Relaxed structures from a DFT study of these cases:
- the reaction SiMe3(NMe2) → SiMe3* + NMe2* (with further changes of bonds; SiMe3(NMe2) = (dimethylamino)trimethylsilane) on amorphous HfO2 with 6.7 OH per nm²
- the reaction O-H* + SiMe3(NMe2) → O-SiMe3* + HNMe2 (SiMe3(NMe2) = (dimethylamino)trimethylsilane) on amorphous HfO2 with 6.7 OH per nm²
- (dimethylamino)trimethylsilane adsorbed on amorphous HfO2 with 6.7 OH per nm²

They can include metastable forms and reference structures, such as a clean host or a free molecule. Learned potentials proposed many of the starting structures, and made any amorphous part.

A slab (C5H29Hf28NO63Si), relaxed in r2SCAN+rVV10 with the first 49 atoms held:
127
Lattice="11.0452 0 0 -0.3012 10.8186 0 0 0 32.5" pbc="T T F"
H 3.936 6.808 6
O 4.146 7.474 6.655
H 0.503 1.544 7.021
H 2.618 3.776 7.006
O 1.034 0.885 7.479
O 1.971 3.436 7.627
H 6.892 8.544 7.691
O 1.544 9.102 7.87
O 9.528 8.735 8.066
Hf 3.057 7.979 8.209
H 4.377 10.627 8.22
O 2.018 6.307 8.3
O 4.565 9.685 8.312
O 6.901 8.256 8.61
Hf -0.088 9.996 8.558
O 10.165 4.413 8.75
Hf 2.333 1.742 8.914
O 4.261 1.958 8.916
Hf 1.026 4.792 8.981
H 6.879 6.044 8.958
O 9.872 0.572 9.287
O 6.962 5.309 9.578
O 7.57 2.533 9.751
Hf 8.725 8.243 9.782
O 1.72 0.124 9.932
Hf 5.617 9.168 10.042
O 1.548 3.061 10.13
Hf 8.717 4.309 10.109
O 3.958 7.954 10.117
Hf 5.618 2.347 10.356
O 9.403 6.454 10.39
O 10.53 9.066 10.431
O 5.564 0.263 10.567
Hf 8.797 1.012 10.78
O 7.66 9.826 10.836
O 0.983 5.385 10.872
O 5.046 4.194 10.951
O 6.887 7.56 10.973
O 9.74 2.813 11.216
Hf 6.206 5.764 11.69
O 1.466 8.172 11.661
Hf 0.732 10.249 11.7
Hf -0.152 6.857 11.828
Hf 0.517 3.438 11.92
O 7.726 4.499 11.956
O 4.279 2.08 12.061
O 6.846 1.814 12.203
Hf 3.387 7.977 12.179
O 5.192 9.052 12.168
O 9.96 0.16 12.249
O 0.987 1.475 12.334
O 4.179 6.114 12.335
O 2.793 10.161 12.543
Hf 5.192 0.303 12.639
O 10.286 5.044 12.581
Hf 4.032 3.994 12.772
O 9.39 8.094 12.791
Hf 7.37 8.727 12.772
O 2.089 3.896 13.151
O 6.725 6.896 13.475
Hf 7.478 3.115 13.615
O 5.779 4.241 13.613
O 6.686 10.473 13.572
O 0.443 9.893 13.717
O 0.374 6.871 13.917
Hf 10.772 1.055 13.964
O -0.082 3.156 14.174
O 3.006 8.108 14.248
O 8.85 1.711 14.262
O 4.386 0.196 14.498
Hf 10.21 5.153 14.562
Hf 10.137 8.577 14.738
Hf 2.24 10.074 14.73
O 8.272 4.682 14.802
O 7.943 8.758 14.872
H 5.81 4.795 14.964
O 3.193 5.224 15.022
O 1.547 1.228 15.065
Hf 1.845 3.313 15.131
O 6.568 1.898 15.164
O 3.883 2.873 15.246
Hf 7.946 0.161 15.275
Hf 7.387 6.675 15.368
Hf 1.906 6.805 15.376
O 9.66 10.5 15.371
O 9.431 6.82 15.623
O 0.724 5.039 15.801
O 5.89 5.232 15.885
O 0.968 8.611 15.859
Hf 4.89 1.315 16.066
H 9.32 3.083 16.453
H 10.694 1.961 16.645
O 6.079 10.595 16.636
O 3.083 10.657 16.683
Hf 4.137 4.669 16.793
H 5.945 9.644 16.816
O 6.485 7.64 16.878
C 9.826 2.399 17.138
O 2.284 3.586 17.227
O 2.902 6.44 17.191
H 0.317 10.529 17.274
H 2.455 10.716 17.409
N 8.885 1.337 17.537
H 7.261 2.666 17.462
H 1.603 4.197 17.536
H 5.91 7.12 17.459
O 4.852 2.764 17.632
H 8.667 8.859 17.63
H 10.182 2.977 18.004
H 3.11 6.906 18.004
C 7.746 2.01 18.185
C 0.461 0.074 18.289
H 0.97 1.033 18.413
H 7.025 1.271 18.534
O 4.878 5.514 18.489
H 4.966 2.742 18.583
C 8.574 9.345 18.602
Si 9.689 0.19 18.679
H 7.507 9.381 18.828
H 5.682 5.195 18.905
H 8.068 2.623 19.038
H 0.607 10.17 18.98
H 9.046 8.685 19.335
C 9.532 0.865 20.421
H 9.928 1.88 20.511
H 8.505 0.87 20.789
H 10.117 0.232 21.093

A slab (C5H29Hf28NO63Si), relaxed in r2SCAN+rVV10 with the first 49 atoms held:
127
Lattice="11.0452 0 0 -0.3012 10.8186 0 0 0 32.5" pbc="T T F"
H 3.936 6.808 6
O 4.146 7.474 6.655
H 0.503 1.544 7.021
H 2.618 3.776 7.006
O 1.034 0.885 7.479
O 1.971 3.436 7.627
H 6.892 8.544 7.691
O 1.544 9.102 7.87
O 9.528 8.735 8.066
Hf 3.057 7.979 8.209
H 4.377 10.627 8.22
O 2.018 6.307 8.3
O 4.565 9.685 8.312
O 6.901 8.256 8.61
Hf -0.088 9.996 8.558
O 10.165 4.413 8.75
Hf 2.333 1.742 8.914
O 4.261 1.958 8.916
Hf 1.026 4.792 8.981
H 6.879 6.044 8.958
O 9.872 0.572 9.287
O 6.962 5.309 9.578
O 7.57 2.533 9.751
Hf 8.725 8.243 9.782
O 1.72 0.124 9.932
Hf 5.617 9.168 10.042
O 1.548 3.061 10.13
Hf 8.717 4.309 10.109
O 3.958 7.954 10.117
Hf 5.618 2.347 10.356
O 9.403 6.454 10.39
O 10.53 9.066 10.431
O 5.564 0.263 10.567
Hf 8.797 1.012 10.78
O 7.66 9.826 10.836
O 0.983 5.385 10.872
O 5.046 4.194 10.951
O 6.887 7.56 10.973
O 9.74 2.813 11.216
Hf 6.206 5.764 11.69
O 1.466 8.172 11.661
Hf 0.732 10.249 11.7
Hf -0.152 6.857 11.828
Hf 0.517 3.438 11.92
O 7.726 4.499 11.956
O 4.279 2.08 12.061
O 6.846 1.814 12.203
Hf 3.387 7.977 12.179
O 5.192 9.052 12.168
O 9.971 0.174 12.257
O 4.181 6.126 12.347
O 0.999 1.492 12.354
Hf 5.161 0.301 12.63
O 10.289 5.044 12.599
O 2.786 10.189 12.556
Hf 7.383 8.697 12.747
Hf 4.042 3.958 12.82
O 9.409 8.103 12.798
O 2.071 4.001 13.145
O 6.751 6.896 13.476
O 6.702 10.467 13.483
Hf 7.489 3.153 13.588
O 5.813 4.315 13.603
O 0.445 9.914 13.734
O 0.385 6.88 13.924
Hf 10.782 1.067 13.99
O -0.064 3.158 14.214
O 3.001 8.118 14.246
O 8.855 1.74 14.266
O 4.472 0.072 14.533
Hf 10.24 5.158 14.583
O 3.879 2.801 14.84
O 8.299 4.705 14.83
Hf 10.146 8.615 14.755
O 7.941 8.774 14.848
Hf 2.253 10.083 14.756
H 5.802 4.892 14.948
O 6.54 1.905 15.047
Hf 7.89 0.157 15.144
O 1.546 1.234 15.091
Hf 1.88 3.333 15.104
O 3.23 5.254 15.097
Hf 7.443 6.708 15.389
Hf 1.905 6.823 15.374
O 9.613 10.539 15.404
O 9.483 6.848 15.633
O 0.772 5.027 15.817
O 5.89 5.338 15.871
O 0.987 8.643 15.868
Hf 4.839 1.445 15.96
O 6.504 0.017 16.707
H 9.626 2.77 16.741
O 3.1 10.78 16.695
Hf 4.179 4.851 16.871
O 6.73 7.622 17.014
H 6.058 9.938 17.047
O 2.617 3.419 17.117
O 2.907 6.578 17.209
H 2.759 0.094 17.4
H 0.877 0.915 17.422
O 5.234 3.008 17.408
H 6.187 3.161 17.43
H 6.148 7.148 17.626
H 8.57 1.815 17.788
C 9.267 2.661 17.769
H 1.873 3.537 17.791
H 8.697 3.56 18.018
H 3.078 7.099 17.997
H 10.501 5.102 18.117
C 0.543 0.8 18.458
H 10.655 10.727 18.491
O 4.855 5.708 18.577
H 0.919 5.754 18.828
Si 10.633 2.306 18.994
N 0.711 3.675 19.04
C 0.124 5.018 18.971
H 1.407 0.616 19.103
H 5.477 5.225 19.126
H 2.5 4.34 19.933
H 10.623 5.277 19.889
C 1.701 3.614 20.121
H 2.156 2.623 20.165
H 9.136 1.247 20.657
C 9.887 2.04 20.689
H 9.399 2.942 21.064
H 1.26 3.842 21.101
H 10.643 1.744 21.421

A slab (C5H29Hf28NO63Si), relaxed in r2SCAN+rVV10 with the first 49 atoms held:
127
Lattice="11.0452 0 0 -0.3012 10.8186 0 0 0 32.5" pbc="T T F"
H 3.936 6.808 6
O 4.146 7.474 6.655
H 0.503 1.544 7.021
H 2.618 3.776 7.006
O 1.034 0.885 7.479
O 1.971 3.436 7.627
H 6.892 8.544 7.691
O 1.544 9.102 7.87
O 9.528 8.735 8.066
Hf 3.057 7.979 8.209
H 4.377 10.627 8.22
O 2.018 6.307 8.3
O 4.565 9.685 8.312
O 6.901 8.256 8.61
Hf -0.088 9.996 8.558
O 10.165 4.413 8.75
Hf 2.333 1.742 8.914
O 4.261 1.958 8.916
Hf 1.026 4.792 8.981
H 6.879 6.044 8.958
O 9.872 0.572 9.287
O 6.962 5.309 9.578
O 7.57 2.533 9.751
Hf 8.725 8.243 9.782
O 1.72 0.124 9.932
Hf 5.617 9.168 10.042
O 1.548 3.061 10.13
Hf 8.717 4.309 10.109
O 3.958 7.954 10.117
Hf 5.618 2.347 10.356
O 9.403 6.454 10.39
O 10.53 9.066 10.431
O 5.564 0.263 10.567
Hf 8.797 1.012 10.78
O 7.66 9.826 10.836
O 0.983 5.385 10.872
O 5.046 4.194 10.951
O 6.887 7.56 10.973
O 9.74 2.813 11.216
Hf 6.206 5.764 11.69
O 1.466 8.172 11.661
Hf 0.732 10.249 11.7
Hf -0.152 6.857 11.828
Hf 0.517 3.438 11.92
O 7.726 4.499 11.956
O 4.279 2.08 12.061
O 6.846 1.814 12.203
Hf 3.387 7.977 12.179
O 5.192 9.052 12.168
O 9.971 0.159 12.252
O 0.986 1.481 12.341
O 4.175 6.114 12.331
Hf 5.156 0.3 12.638
O 10.296 5.038 12.596
O 2.799 10.177 12.551
Hf 7.385 8.699 12.745
Hf 4.027 4 12.772
O 9.41 8.092 12.791
O 2.086 3.88 13.159
O 6.743 6.886 13.47
O 6.692 10.459 13.492
Hf 7.485 3.13 13.601
O 5.777 4.249 13.608
O 0.458 9.905 13.729
O 0.395 6.867 13.92
Hf 10.792 1.062 13.985
O 8.86 1.718 14.224
O -0.073 3.155 14.234
O 3.019 8.11 14.244
O 4.434 0.157 14.531
Hf 10.225 5.153 14.582
Hf 10.164 8.596 14.75
O 8.286 4.692 14.813
O 7.946 8.767 14.836
Hf 2.256 10.091 14.759
H 5.801 4.881 14.916
O 3.197 5.196 15.018
Hf 7.92 0.138 15.143
O 1.568 1.227 15.075
O 6.572 1.873 15.094
Hf 1.861 3.329 15.158
O 3.895 2.853 15.27
Hf 7.421 6.709 15.381
Hf 1.933 6.802 15.377
O 9.635 10.52 15.386
O 9.463 6.842 15.619
O 0.739 5.045 15.835
O 5.88 5.326 15.836
O 0.995 8.62 15.863
Hf 4.932 1.347 16.092
O 3.116 10.699 16.713
O 6.23 10.68 16.691
H 8.218 2.283 16.814
Hf 4.199 4.663 16.801
O 6.612 7.685 16.937
H 6.122 9.738 16.937
H 9.945 2.431 17.138
O 2.361 3.574 17.247
O 2.957 6.453 17.171
H 2.502 10.77 17.449
H 6.046 7.17 17.532
C 8.989 2.131 17.577
O 5.113 2.835 17.579
H 1.7 4.168 17.622
H 7.612 5.016 17.69
H 9.069 1.074 17.84
H 9.348 5.293 17.912
H 3.171 6.915 17.984
H 5.791 2.888 18.303
C 8.43 4.981 18.418
O 4.907 5.54 18.487
H 7.069 0.737 19
Si 8.585 3.228 19.028
H 5.575 5.093 19.008
H 8.225 5.721 19.194
N 7 2.745 19.647
C 6.776 1.315 19.875
H 10.878 3.339 19.948
H 5.71 1.135 20.051
C 9.896 3.077 20.351
H 9.964 2.056 20.735
H 6.751 4.574 20.68
H 7.325 0.942 20.752
C 6.508 3.515 20.79
H 5.42 3.423 20.869
H 9.701 3.741 21.196
H 6.946 3.172 21.738

A slab (C5H29Hf28NO63Si), relaxed in r2SCAN+rVV10 with the first 49 atoms held:
127
Lattice="11.0452 0 0 -0.3012 10.8186 0 0 0 32.5" pbc="T T F"
H 3.936 6.808 6
O 4.146 7.474 6.655
H 0.503 1.544 7.021
H 2.618 3.776 7.006
O 1.034 0.885 7.479
O 1.971 3.436 7.627
H 6.892 8.544 7.691
O 1.544 9.102 7.87
O 9.528 8.735 8.066
Hf 3.057 7.979 8.209
H 4.377 10.627 8.22
O 2.018 6.307 8.3
O 4.565 9.685 8.312
O 6.901 8.256 8.61
Hf -0.088 9.996 8.558
O 10.165 4.413 8.75
Hf 2.333 1.742 8.914
O 4.261 1.958 8.916
Hf 1.026 4.792 8.981
H 6.879 6.044 8.958
O 9.872 0.572 9.287
O 6.962 5.309 9.578
O 7.57 2.533 9.751
Hf 8.725 8.243 9.782
O 1.72 0.124 9.932
Hf 5.617 9.168 10.042
O 1.548 3.061 10.13
Hf 8.717 4.309 10.109
O 3.958 7.954 10.117
Hf 5.618 2.347 10.356
O 9.403 6.454 10.39
O 10.53 9.066 10.431
O 5.564 0.263 10.567
Hf 8.797 1.012 10.78
O 7.66 9.826 10.836
O 0.983 5.385 10.872
O 5.046 4.194 10.951
O 6.887 7.56 10.973
O 9.74 2.813 11.216
Hf 6.206 5.764 11.69
O 1.466 8.172 11.661
Hf 0.732 10.249 11.7
Hf -0.152 6.857 11.828
Hf 0.517 3.438 11.92
O 7.726 4.499 11.956
O 4.279 2.08 12.061
O 6.846 1.814 12.203
Hf 3.387 7.977 12.179
O 5.192 9.052 12.168
O 9.959 0.161 12.249
O 0.987 1.475 12.333
O 4.178 6.114 12.335
O 2.793 10.162 12.544
Hf 5.19 0.303 12.64
O 10.286 5.044 12.581
Hf 4.031 3.996 12.769
O 9.389 8.093 12.792
Hf 7.369 8.726 12.773
O 2.089 3.894 13.151
O 6.725 6.895 13.476
Hf 7.476 3.113 13.617
O 5.776 4.238 13.614
O 6.686 10.473 13.572
O 0.443 9.893 13.717
O 0.374 6.87 13.916
Hf 10.772 1.055 13.965
O -0.081 3.156 14.174
O 3.007 8.107 14.247
O 8.85 1.711 14.264
O 4.387 0.196 14.499
Hf 10.21 5.152 14.562
Hf 10.137 8.577 14.738
Hf 2.239 10.074 14.73
O 8.272 4.682 14.802
O 7.943 8.758 14.873
H 5.807 4.796 14.963
O 3.192 5.221 15.022
O 1.547 1.227 15.064
Hf 1.846 3.314 15.133
O 6.567 1.895 15.165
Hf 7.946 0.159 15.275
O 3.882 2.87 15.258
Hf 7.388 6.673 15.37
Hf 1.907 6.803 15.375
O 9.659 10.499 15.372
O 9.432 6.82 15.623
O 0.724 5.04 15.8
O 5.888 5.233 15.883
O 0.969 8.61 15.857
Hf 4.89 1.312 16.07
H 9.337 3.087 16.451
O 6.083 10.595 16.642
H 10.705 1.959 16.651
O 3.081 10.654 16.683
Hf 4.138 4.665 16.796
H 5.95 9.645 16.827
O 6.498 7.632 16.888
C 9.838 2.405 17.14
O 2.281 3.589 17.229
O 2.905 6.44 17.189
H 0.292 10.488 17.276
H 2.449 10.711 17.407
N 8.893 1.35 17.543
H 7.27 2.68 17.456
H 1.603 4.205 17.534
H 5.926 7.113 17.474
O 4.852 2.761 17.637
H 8.592 8.881 17.679
H 10.197 2.986 18.003
H 3.113 6.908 18.001
C 7.754 2.03 18.184
C 0.452 0.046 18.289
H 0.981 0.997 18.4
H 7.032 1.293 18.538
O 4.88 5.509 18.491
H 5.012 2.743 18.581
C 8.527 9.382 18.646
Si 9.686 0.206 18.693
H 5.672 5.177 18.918
H 7.465 9.455 18.885
H 8.075 2.648 19.033
H 0.59 10.14 18.982
H 8.986 8.717 19.384
C 9.559 0.907 20.428
H 9.97 1.917 20.502
H 8.535 0.931 20.806
H 10.142 0.273 21.101

A slab (C5H29Hf28NO63Si), relaxed in r2SCAN+rVV10 with the first 49 atoms held:
127
Lattice="11.0452 0 0 -0.3012 10.8186 0 0 0 32.5" pbc="T T F"
H 3.936 6.808 6
O 4.146 7.474 6.655
H 0.503 1.544 7.021
H 2.618 3.776 7.006
O 1.034 0.885 7.479
O 1.971 3.436 7.627
H 6.892 8.544 7.691
O 1.544 9.102 7.87
O 9.528 8.735 8.066
Hf 3.057 7.979 8.209
H 4.377 10.627 8.22
O 2.018 6.307 8.3
O 4.565 9.685 8.312
O 6.901 8.256 8.61
Hf -0.088 9.996 8.558
O 10.165 4.413 8.75
Hf 2.333 1.742 8.914
O 4.261 1.958 8.916
Hf 1.026 4.792 8.981
H 6.879 6.044 8.958
O 9.872 0.572 9.287
O 6.962 5.309 9.578
O 7.57 2.533 9.751
Hf 8.725 8.243 9.782
O 1.72 0.124 9.932
Hf 5.617 9.168 10.042
O 1.548 3.061 10.13
Hf 8.717 4.309 10.109
O 3.958 7.954 10.117
Hf 5.618 2.347 10.356
O 9.403 6.454 10.39
O 10.53 9.066 10.431
O 5.564 0.263 10.567
Hf 8.797 1.012 10.78
O 7.66 9.826 10.836
O 0.983 5.385 10.872
O 5.046 4.194 10.951
O 6.887 7.56 10.973
O 9.74 2.813 11.216
Hf 6.206 5.764 11.69
O 1.466 8.172 11.661
Hf 0.732 10.249 11.7
Hf -0.152 6.857 11.828
Hf 0.517 3.438 11.92
O 7.726 4.499 11.956
O 4.279 2.08 12.061
O 6.846 1.814 12.203
Hf 3.387 7.977 12.179
O 5.192 9.052 12.168
O 9.958 0.166 12.248
O 0.984 1.479 12.332
O 4.176 6.113 12.334
O 2.797 10.165 12.54
Hf 5.18 0.302 12.637
O 10.29 5.04 12.586
Hf 4.027 3.996 12.768
O 9.39 8.09 12.788
Hf 7.367 8.713 12.77
O 2.085 3.888 13.156
O 6.726 6.89 13.476
Hf 7.476 3.121 13.619
O 5.772 4.239 13.614
O 6.688 10.47 13.561
O 0.45 9.892 13.712
O 0.378 6.868 13.915
Hf 10.772 1.059 13.963
O -0.084 3.154 14.204
O 3.004 8.109 14.247
O 8.852 1.726 14.287
O 4.391 0.19 14.504
Hf 10.208 5.147 14.57
Hf 10.141 8.571 14.728
Hf 2.236 10.081 14.736
O 8.267 4.694 14.8
H 5.784 4.855 14.934
O 7.93 8.746 14.868
O 3.18 5.221 15.024
O 1.554 1.224 15.054
Hf 1.844 3.321 15.143
Hf 7.93 0.153 15.248
O 6.569 1.893 15.159
O 3.881 2.875 15.256
O 9.636 10.485 15.312
Hf 7.405 6.691 15.387
Hf 1.904 6.808 15.379
O 9.448 6.822 15.625
O 0.72 5.04 15.817
O 5.861 5.297 15.855
O 0.966 8.622 15.861
Hf 4.892 1.33 16.065
O 6.09 10.613 16.643
O 3.082 10.673 16.692
Hf 4.148 4.683 16.796
H 5.967 9.669 16.862
H -0.009 0.65 16.97
H 10.445 2.314 17.044
O 6.609 7.633 16.974
H 7.479 3.511 17.136
O 2.309 3.583 17.233
O 2.911 6.455 17.185
H 2.475 10.716 17.436
H 6.02 7.115 17.545
C 10.486 1.361 17.581
O 4.944 2.802 17.601
H 1.632 4.179 17.575
H 9.482 9.687 17.691
N 9.115 0.864 17.821
H 9.021 4.048 17.808
H 3.119 6.912 18.003
C 8.054 3.602 18.058
C 8.894 10.313 18.366
H 0.002 1.517 18.512
H 5.295 2.779 18.492
O 4.862 5.538 18.497
H 7.898 9.878 18.456
H 7.55 4.323 18.709
H 6.146 0.702 18.897
Si 8.315 1.988 18.948
H 5.603 5.181 18.989
H 9.386 10.28 19.349
C 6.775 1.184 19.644
H 6.18 1.907 20.212
H 10.261 2.967 20.198
H 7.072 0.412 20.359
C 9.409 2.329 20.435
H 9.79 1.413 20.893
H 8.819 2.846 21.198

A slab (C5H29Hf28NO63Si), relaxed in r2SCAN+rVV10 with the first 49 atoms held:
127
Lattice="11.0452 0 0 -0.3012 10.8186 0 0 0 32.5" pbc="T T F"
H 3.936 6.808 6
O 4.146 7.474 6.655
H 0.503 1.544 7.021
H 2.618 3.776 7.006
O 1.034 0.885 7.479
O 1.971 3.436 7.627
H 6.892 8.544 7.691
O 1.544 9.102 7.87
O 9.528 8.735 8.066
Hf 3.057 7.979 8.209
H 4.377 10.627 8.22
O 2.018 6.307 8.3
O 4.565 9.685 8.312
O 6.901 8.256 8.61
Hf -0.088 9.996 8.558
O 10.165 4.413 8.75
Hf 2.333 1.742 8.914
O 4.261 1.958 8.916
Hf 1.026 4.792 8.981
H 6.879 6.044 8.958
O 9.872 0.572 9.287
O 6.962 5.309 9.578
O 7.57 2.533 9.751
Hf 8.725 8.243 9.782
O 1.72 0.124 9.932
Hf 5.617 9.168 10.042
O 1.548 3.061 10.13
Hf 8.717 4.309 10.109
O 3.958 7.954 10.117
Hf 5.618 2.347 10.356
O 9.403 6.454 10.39
O 10.53 9.066 10.431
O 5.564 0.263 10.567
Hf 8.797 1.012 10.78
O 7.66 9.826 10.836
O 0.983 5.385 10.872
O 5.046 4.194 10.951
O 6.887 7.56 10.973
O 9.74 2.813 11.216
Hf 6.206 5.764 11.69
O 1.466 8.172 11.661
Hf 0.732 10.249 11.7
Hf -0.152 6.857 11.828
Hf 0.517 3.438 11.92
O 7.726 4.499 11.956
O 4.279 2.08 12.061
O 6.846 1.814 12.203
Hf 3.387 7.977 12.179
O 5.192 9.052 12.168
O 9.958 0.16 12.25
O 0.986 1.475 12.333
O 4.178 6.113 12.333
O 2.794 10.162 12.541
Hf 5.189 0.302 12.639
O 10.286 5.044 12.581
Hf 4.031 3.995 12.768
O 9.389 8.092 12.792
Hf 7.37 8.727 12.773
O 2.089 3.894 13.152
O 6.725 6.895 13.475
Hf 7.476 3.113 13.617
O 5.776 4.237 13.614
O 6.685 10.473 13.572
O 0.444 9.894 13.718
O 0.374 6.87 13.916
Hf 10.772 1.055 13.964
O -0.082 3.156 14.175
O 3.007 8.109 14.247
O 8.849 1.711 14.263
O 4.385 0.198 14.499
Hf 10.209 5.152 14.562
Hf 10.136 8.577 14.738
Hf 2.239 10.075 14.732
O 8.271 4.683 14.802
O 7.943 8.758 14.871
H 5.807 4.795 14.963
O 3.19 5.223 15.023
O 1.546 1.227 15.066
Hf 1.845 3.314 15.134
O 6.568 1.897 15.167
Hf 7.945 0.16 15.275
O 3.882 2.873 15.258
Hf 7.386 6.672 15.369
Hf 1.906 6.805 15.375
O 9.659 10.5 15.372
O 9.432 6.821 15.623
O 0.723 5.039 15.801
O 5.887 5.232 15.884
O 0.969 8.611 15.859
Hf 4.889 1.314 16.07
H 9.318 3.089 16.459
O 6.08 10.594 16.638
H 10.695 1.972 16.656
O 3.081 10.657 16.684
Hf 4.136 4.666 16.795
H 5.948 9.642 16.82
O 6.492 7.635 16.884
C 9.824 2.408 17.146
O 2.28 3.59 17.229
O 2.904 6.44 17.19
H 0.29 10.546 17.25
H 2.448 10.719 17.407
N 8.887 1.344 17.546
H 7.254 2.662 17.466
H 1.602 4.207 17.532
H 5.918 7.116 17.468
O 4.848 2.76 17.639
H 8.634 8.865 17.672
H 10.178 2.99 18.011
H 3.112 6.906 18.003
C 7.744 2.011 18.191
C 0.454 0.059 18.279
H 0.981 1.005 18.429
H 7.027 1.267 18.541
O 4.877 5.51 18.491
H 4.976 2.737 18.588
C 8.545 9.37 18.636
Si 9.689 0.2 18.689
H 5.671 5.177 18.913
H 7.477 9.432 18.855
H 0.596 10.124 18.938
H 8.061 2.627 19.043
H 8.998 8.714 19.385
C 9.559 0.893 20.428
H 9.954 1.91 20.502
H 8.538 0.9 20.811
H 10.157 0.268 21.096

A slab (H14Hf28O63), relaxed in r2SCAN+rVV10 with the first 49 atoms held:
105
Lattice="11.0452 0 0 -0.3012 10.8186 0 0 0 32.5" pbc="T T F"
H 3.936 6.808 6
O 4.146 7.474 6.655
H 0.503 1.544 7.021
H 2.618 3.776 7.006
O 1.034 0.885 7.479
O 1.971 3.436 7.627
H 6.892 8.544 7.691
O 1.544 9.102 7.87
O 9.528 8.735 8.066
Hf 3.057 7.979 8.209
H 4.377 10.627 8.22
O 2.018 6.307 8.3
O 4.565 9.685 8.312
O 6.901 8.256 8.61
Hf -0.088 9.996 8.558
O 10.165 4.413 8.75
Hf 2.333 1.742 8.914
O 4.261 1.958 8.916
Hf 1.026 4.792 8.981
H 6.879 6.044 8.958
O 9.872 0.572 9.287
O 6.962 5.309 9.578
O 7.57 2.533 9.751
Hf 8.725 8.243 9.782
O 1.72 0.124 9.932
Hf 5.617 9.168 10.042
O 1.548 3.061 10.13
Hf 8.717 4.309 10.109
O 3.958 7.954 10.117
Hf 5.618 2.347 10.356
O 9.403 6.454 10.39
O 10.53 9.066 10.431
O 5.564 0.263 10.567
Hf 8.797 1.012 10.78
O 7.66 9.826 10.836
O 0.983 5.385 10.872
O 5.046 4.194 10.951
O 6.887 7.56 10.973
O 9.74 2.813 11.216
Hf 6.206 5.764 11.69
O 1.466 8.172 11.661
Hf 0.732 10.249 11.7
Hf -0.152 6.857 11.828
Hf 0.517 3.438 11.92
O 7.726 4.499 11.956
O 4.279 2.08 12.061
O 6.846 1.814 12.203
Hf 3.387 7.977 12.179
O 5.192 9.052 12.168
O 9.958 0.164 12.262
O 0.98 1.478 12.338
O 4.173 6.113 12.328
O 2.797 10.178 12.55
Hf 5.153 0.3 12.635
O 10.298 5.037 12.595
Hf 7.383 8.696 12.745
Hf 4.025 4.006 12.764
O 9.406 8.09 12.79
O 2.09 3.868 13.161
O 6.732 6.884 13.467
O 6.69 10.458 13.488
Hf 7.481 3.124 13.611
O 5.77 4.237 13.611
O 0.451 9.903 13.728
O 0.391 6.87 13.917
Hf 10.791 1.063 13.99
O -0.07 3.154 14.232
O 3.019 8.109 14.24
O 8.861 1.723 14.26
O 4.432 0.152 14.533
Hf 10.226 5.152 14.58
O 8.282 4.698 14.801
Hf 10.158 8.593 14.752
O 7.941 8.762 14.835
Hf 2.248 10.086 14.761
H 5.795 4.863 14.926
O 3.202 5.194 15.015
Hf 7.914 0.127 15.14
O 1.575 1.223 15.069
O 6.565 1.863 15.094
Hf 1.864 3.329 15.165
O 3.903 2.857 15.317
Hf 7.419 6.692 15.377
Hf 1.932 6.801 15.373
O 9.63 10.518 15.393
O 9.46 6.837 15.618
O 0.748 5.049 15.819
O 5.88 5.306 15.845
O 0.995 8.619 15.858
Hf 4.933 1.322 16.09
O 3.118 10.674 16.71
O 6.251 10.699 16.713
Hf 4.189 4.669 16.807
O 6.644 7.64 16.959
H 6.158 9.772 17.003
O 2.964 6.459 17.163
O 2.35 3.589 17.25
H 6.063 7.135 17.549
H 2.517 10.725 17.458
O 5.055 2.804 17.616
H 1.68 4.163 17.639
H 3.163 6.915 17.984
H 5.508 2.812 18.46
O 4.899 5.531 18.498
H 5.594 5.188 19.06
